Relaxed structures from a DFT study of a single Cu adatom on Ru(0001) with a quarter monolayer of O

They can include metastable forms and reference structures, such as a clean host or a free molecule. Learned potentials proposed many of the starting structures, and made any amorphous part.

A clean slab (O4Ru64), relaxed in r2SCAN+rVV10 with the first 32 atoms held:
68
Lattice="10.7864 0 0 5.3932 9.3413 0 0 0 23.1" pbc="T T F"
Ru 0 0 2
Ru 2.697 0 2
Ru 5.393 0 2
Ru 8.09 0 2
Ru 1.348 2.335 2
Ru 4.045 2.335 2
Ru 6.742 2.335 2
Ru 9.438 2.335 2
Ru 2.697 4.671 2
Ru 5.393 4.671 2
Ru 8.09 4.671 2
Ru 10.786 4.671 2
Ru 4.045 7.006 2
Ru 6.742 7.006 2
Ru 9.438 7.006 2
Ru 12.135 7.006 2
Ru 2.697 1.557 4.127
Ru 5.393 1.557 4.127
Ru 8.09 1.557 4.127
Ru 10.786 1.557 4.127
Ru 4.045 3.892 4.127
Ru 6.742 3.892 4.127
Ru 9.438 3.892 4.127
Ru 12.135 3.892 4.127
Ru 5.393 6.228 4.127
Ru 8.09 6.228 4.127
Ru 10.786 6.228 4.127
Ru 13.483 6.228 4.127
Ru 6.742 8.563 4.127
Ru 9.438 8.563 4.127
Ru 12.135 8.563 4.127
Ru 14.831 8.563 4.127
Ru 0 0 6.216
Ru 5.393 0 6.216
Ru 2.697 4.671 6.216
Ru 8.09 4.671 6.216
Ru 4.069 2.349 6.275
Ru 6.717 2.349 6.275
Ru 9.463 2.349 6.275
Ru 12.11 2.349 6.275
Ru 5.393 4.642 6.275
Ru 10.786 4.642 6.275
Ru 6.766 7.02 6.275
Ru 9.414 7.02 6.275
Ru 12.159 7.02 6.275
Ru 14.807 7.02 6.275
Ru 8.09 9.313 6.275
Ru 13.483 9.313 6.275
Ru 2.697 1.557 8.274
Ru 8.09 1.557 8.274
Ru 5.393 6.228 8.274
Ru 10.786 6.228 8.274
Ru 5.393 1.649 8.371
Ru 10.786 1.649 8.371
Ru 4.125 3.846 8.371
Ru 6.661 3.846 8.371
Ru 9.518 3.846 8.371
Ru 12.055 3.846 8.371
Ru 8.09 6.32 8.371
Ru 13.483 6.32 8.371
Ru 6.822 8.517 8.371
Ru 9.358 8.517 8.371
Ru 12.215 8.517 8.371
Ru 14.751 8.517 8.371
O 0 0 9.5
O 5.393 0 9.5
O 2.697 4.671 9.5
O 8.09 4.671 9.5

A clean slab (O4Ru64), relaxed in PBEsol with the first 32 atoms held:
68
Lattice="10.7644 0 0 5.3822 9.3222 0 0 0 23.0529" pbc="T T F"
Ru 0 0 1.996
Ru 2.691 0 1.996
Ru 5.382 0 1.996
Ru 8.073 0 1.996
Ru 1.346 2.33 1.996
Ru 4.037 2.33 1.996
Ru 6.728 2.33 1.996
Ru 9.419 2.33 1.996
Ru 2.691 4.661 1.996
Ru 5.382 4.661 1.996
Ru 8.073 4.661 1.996
Ru 10.764 4.661 1.996
Ru 4.037 6.992 1.996
Ru 6.728 6.992 1.996
Ru 9.419 6.992 1.996
Ru 12.11 6.992 1.996
Ru 2.691 1.554 4.118
Ru 5.382 1.554 4.118
Ru 8.073 1.554 4.118
Ru 10.764 1.554 4.118
Ru 4.037 3.884 4.118
Ru 6.728 3.884 4.118
Ru 9.419 3.884 4.118
Ru 12.11 3.884 4.118
Ru 5.382 6.215 4.118
Ru 8.073 6.215 4.118
Ru 10.764 6.215 4.118
Ru 13.456 6.215 4.118
Ru 6.728 8.545 4.118
Ru 9.419 8.545 4.118
Ru 12.11 8.545 4.118
Ru 14.801 8.545 4.118
Ru 0 0 6.206
Ru 5.382 0 6.206
Ru 2.691 4.661 6.206
Ru 8.073 4.661 6.206
Ru 4.059 2.343 6.26
Ru 6.706 2.343 6.26
Ru 9.441 2.343 6.26
Ru 12.088 2.343 6.26
Ru 5.382 4.636 6.26
Ru 10.764 4.636 6.26
Ru 6.75 7.004 6.26
Ru 9.397 7.004 6.26
Ru 12.132 7.004 6.26
Ru 14.779 7.004 6.26
Ru 8.073 9.297 6.26
Ru 13.456 9.297 6.26
Ru 2.691 1.554 8.262
Ru 8.073 1.554 8.262
Ru 5.382 6.215 8.262
Ru 10.764 6.215 8.262
Ru 5.382 1.64 8.354
Ru 10.764 1.64 8.354
Ru 4.111 3.841 8.354
Ru 6.653 3.841 8.354
Ru 9.493 3.841 8.354
Ru 12.035 3.841 8.354
Ru 8.073 6.301 8.354
Ru 13.456 6.301 8.354
Ru 6.802 8.502 8.354
Ru 9.344 8.502 8.354
Ru 12.184 8.502 8.354
Ru 14.726 8.502 8.354
O 0 0 9.485
O 5.382 0 9.485
O 2.691 4.661 9.485
O 8.073 4.661 9.485

A clean slab (O4Ru64), relaxed in RPBE with the first 32 atoms held:
68
Lattice="10.9376 0 0 5.4688 9.4723 0 0 0 23.4239" pbc="T T F"
Ru 0 0 2.028
Ru 2.734 0 2.028
Ru 5.469 0 2.028
Ru 8.203 0 2.028
Ru 1.367 2.368 2.028
Ru 4.102 2.368 2.028
Ru 6.836 2.368 2.028
Ru 9.57 2.368 2.028
Ru 2.734 4.736 2.028
Ru 5.469 4.736 2.028
Ru 8.203 4.736 2.028
Ru 10.938 4.736 2.028
Ru 4.102 7.104 2.028
Ru 6.836 7.104 2.028
Ru 9.57 7.104 2.028
Ru 12.305 7.104 2.028
Ru 2.734 1.579 4.185
Ru 5.469 1.579 4.185
Ru 8.203 1.579 4.185
Ru 10.938 1.579 4.185
Ru 4.102 3.947 4.185
Ru 6.836 3.947 4.185
Ru 9.57 3.947 4.185
Ru 12.305 3.947 4.185
Ru 5.469 6.315 4.185
Ru 8.203 6.315 4.185
Ru 10.938 6.315 4.185
Ru 13.672 6.315 4.185
Ru 6.836 8.683 4.185
Ru 9.57 8.683 4.185
Ru 12.305 8.683 4.185
Ru 15.039 8.683 4.185
Ru 0 0 6.3
Ru 5.469 0 6.3
Ru 2.734 4.736 6.3
Ru 8.203 4.736 6.3
Ru 4.127 2.383 6.362
Ru 6.81 2.383 6.362
Ru 9.596 2.383 6.362
Ru 12.279 2.383 6.362
Ru 5.469 4.706 6.362
Ru 10.938 4.706 6.362
Ru 6.862 7.119 6.362
Ru 9.545 7.119 6.362
Ru 12.331 7.119 6.362
Ru 15.013 7.119 6.362
Ru 8.203 9.442 6.362
Ru 13.672 9.442 6.362
Ru 2.734 1.579 8.385
Ru 8.203 1.579 8.385
Ru 5.469 6.315 8.385
Ru 10.938 6.315 8.385
Ru 5.469 1.671 8.486
Ru 10.938 1.671 8.486
Ru 4.181 3.901 8.486
Ru 6.756 3.901 8.486
Ru 9.65 3.901 8.486
Ru 12.225 3.901 8.486
Ru 8.203 6.407 8.486
Ru 13.672 6.407 8.486
Ru 6.916 8.637 8.486
Ru 9.491 8.637 8.486
Ru 12.384 8.637 8.486
Ru 14.96 8.637 8.486
O 0 0 9.632
O 5.469 0 9.632
O 2.734 4.736 9.632
O 8.203 4.736 9.632
